Relaxed structures: Im-3m Nb(100) on I-42d MgGeP2(110)

8 cells of Nb(100) on 2 of MgGeP2(110), with [010] along [1-11]; the film is strained by +1.3% and −2.2% in the plane and +0.7% along its normal. The learned potential PET-MAD placed the film on the substrate, for up to three pairs of terminations. DFT then relaxed up to 6 Å on each side of the interface, with the rest of the substrate held and the rest of the film rigid, and the same atoms of each slab alone.

The interface (Ge18Mg18Nb56P36), relaxed in r2SCAN+rVV10:
128
Lattice="6.6733 0 0 3.221 12.8923 0 0 0 43.2" pbc="T T F"
P 4.838 3.839 7.59
P 3.112 10.285 7.59
P 2.571 0.843 7.963
P 7.518 7.289 7.963
Mg 5.187 6.226 8.267
Mg 3.461 12.672 8.267
Ge 2.943 3.086 8.393
Ge 7.89 9.532 8.393
P 1.49 4.101 9.846
P 6.437 10.548 9.846
Mg 5.795 3.228 9.9
Mg 4.069 9.674 9.9
Ge 1.638 6.43 9.978
Ge 6.585 12.876 9.978
P 5.569 0.72 10.163
P 3.842 7.166 10.163
P 2.239 0.699 11.906
P 7.186 7.145 11.906
Mg 2.468 3.22 12.049
Mg 7.415 9.666 12.049
P 4.855 4.115 12.132
Ge 4.971 6.443 12.06
P 3.129 10.561 12.132
Ge 3.245 12.889 12.06
P 5.698 0.903 13.952
P 3.972 7.349 13.952
Mg 3.337 0 14.074
Ge 5.81 3.223 14.074
Mg 1.611 6.446 14.074
Ge 4.084 9.669 14.074
P 1.349 3.932 14.197
P 6.296 10.378 14.197
P 4.686 3.932 15.983
P 2.96 10.378 15.983
Mg 0 0 16.106
Ge 2.474 3.223 16.106
Mg 4.947 6.446 16.106
Ge 7.421 9.669 16.106
P 2.361 0.903 16.228
P 7.309 7.349 16.228
P 1.498 4.126 18.015
P 6.445 10.572 18.015
Ge 3.337 0 18.137
Mg 5.81 3.223 18.137
Ge 1.611 6.446 18.137
Mg 4.084 9.669 18.137
P 5.549 0.709 18.26
P 3.823 7.155 18.26
P 2.166 0.725 20.067
Ge 5 6.385 20.121
P 7.213 7.099 20.089
Mg 7.375 9.634 20.148
Ge 9.864 12.844 20.129
Mg 2.474 3.26 20.202
P 3.052 10.535 20.24
P 4.875 4.075 20.379
P 5.628 0.89 21.976
P 4.112 7.329 22.037
Ge 4.153 9.682 22.084
P 6.287 10.54 22.236
Ge 5.95 3.186 22.305
Mg 3.152 0.19 22.355
P 1.464 3.965 22.439
Mg 1.69 6.563 22.359
Ge 7.334 9.007 23.613
Mg 5.405 6.458 24.028
P 2.847 9.873 24.065
Mg 9.109 12.529 24.061
Ge 2.191 3.126 24.519
P 5.515 3.127 24.763
P 5.356 12.696 24.901
P 2.25 6.368 25.058
Nb 3.863 1.443 25.719
Nb 6.999 10.903 25.691
Nb 0.525 1.523 25.892
Nb 3.86 4.706 25.916
Nb 7.175 4.738 25.897
Nb 3.749 8.158 25.901
Nb 7.124 7.892 25.972
Nb 3.818 11.112 26.048
Nb 8.759 12.741 27.442
Nb 2.212 3.085 27.514
Nb 5.545 3.075 27.547
Nb 5.518 6.313 27.527
Nb 5.49 9.541 27.566
Nb 8.793 9.523 27.559
Nb 5.495 12.762 27.566
Nb 2.201 6.317 27.658
Nb 3.91 1.451 29.139
Nb 0.568 1.473 29.166
Nb 3.906 4.679 29.166
Nb 7.22 4.684 29.194
Nb 3.848 7.91 29.201
Nb 7.187 7.891 29.196
Nb 7.155 11.149 29.161
Nb 3.817 11.176 29.177
Nb 2.239 3.076 30.837
Nb 5.576 3.076 30.837
Nb 2.21 6.299 30.837
Nb 5.547 6.299 30.837
Nb 5.518 9.523 30.837
Nb 8.855 9.523 30.837
Nb 5.489 12.746 30.837
Nb 8.826 12.746 30.837
Nb 0.586 1.465 32.507
Nb 3.922 1.465 32.507
Nb 3.894 4.688 32.507
Nb 7.23 4.688 32.507
Nb 3.865 7.911 32.507
Nb 7.201 7.911 32.507
Nb 3.836 11.134 32.507
Nb 7.172 11.134 32.507
Nb 2.238 3.074 34.172
Nb 5.574 3.074 34.172
Nb 2.209 6.297 34.172
Nb 5.545 6.297 34.172
Nb 5.516 9.52 34.172
Nb 8.853 9.52 34.172
Nb 5.488 12.743 34.172
Nb 8.824 12.743 34.172
Nb 0.581 1.46 35.654
Nb 3.918 1.46 35.654
Nb 3.889 4.683 35.654
Nb 7.226 4.683 35.654
Nb 3.86 7.906 35.654
Nb 7.197 7.906 35.654
Nb 3.831 11.129 35.654
Nb 7.168 11.129 35.654

The strained slab of Im-3m Nb(100) alone (Nb56), relaxed in r2SCAN+rVV10:
56
Lattice="6.6733 0 0 3.221 12.8923 0 0 0 23.04" pbc="T T F"
Nb 0.586 1.462 6.723
Nb 3.923 1.462 6.723
Nb 3.894 4.685 6.723
Nb 7.231 4.685 6.723
Nb 3.865 7.908 6.723
Nb 7.202 7.908 6.723
Nb 3.836 11.131 6.723
Nb 7.173 11.131 6.723
Nb 2.24 3.075 8.182
Nb 5.577 3.075 8.182
Nb 2.211 6.298 8.182
Nb 5.548 6.298 8.182
Nb 5.519 9.521 8.182
Nb 8.856 9.521 8.182
Nb 5.49 12.744 8.182
Nb 8.827 12.744 8.182
Nb 0.587 1.464 9.836
Nb 3.924 1.464 9.836
Nb 3.895 4.688 9.836
Nb 7.231 4.688 9.836
Nb 3.866 7.911 9.836
Nb 7.203 7.911 9.836
Nb 3.837 11.134 9.836
Nb 7.174 11.134 9.836
Nb 2.242 3.077 11.517
Nb 5.579 3.077 11.517
Nb 2.213 6.3 11.517
Nb 5.55 6.3 11.517
Nb 5.521 9.523 11.517
Nb 8.857 9.523 11.517
Nb 5.492 12.746 11.517
Nb 8.829 12.746 11.517
Nb 0.589 1.466 13.187
Nb 3.925 1.466 13.187
Nb 3.896 4.689 13.187
Nb 7.233 4.689 13.187
Nb 3.868 7.912 13.187
Nb 7.204 7.912 13.187
Nb 3.839 11.135 13.187
Nb 7.175 11.135 13.187
Nb 2.24 3.075 14.853
Nb 5.577 3.075 14.853
Nb 2.212 6.298 14.853
Nb 5.548 6.298 14.853
Nb 5.519 9.521 14.853
Nb 8.856 9.521 14.853
Nb 5.49 12.744 14.853
Nb 8.827 12.744 14.853
Nb 0.584 1.461 16.335
Nb 3.921 1.461 16.335
Nb 3.892 4.684 16.335
Nb 7.229 4.684 16.335
Nb 3.863 7.907 16.335
Nb 7.2 7.907 16.335
Nb 3.834 11.13 16.335
Nb 7.171 11.13 16.335
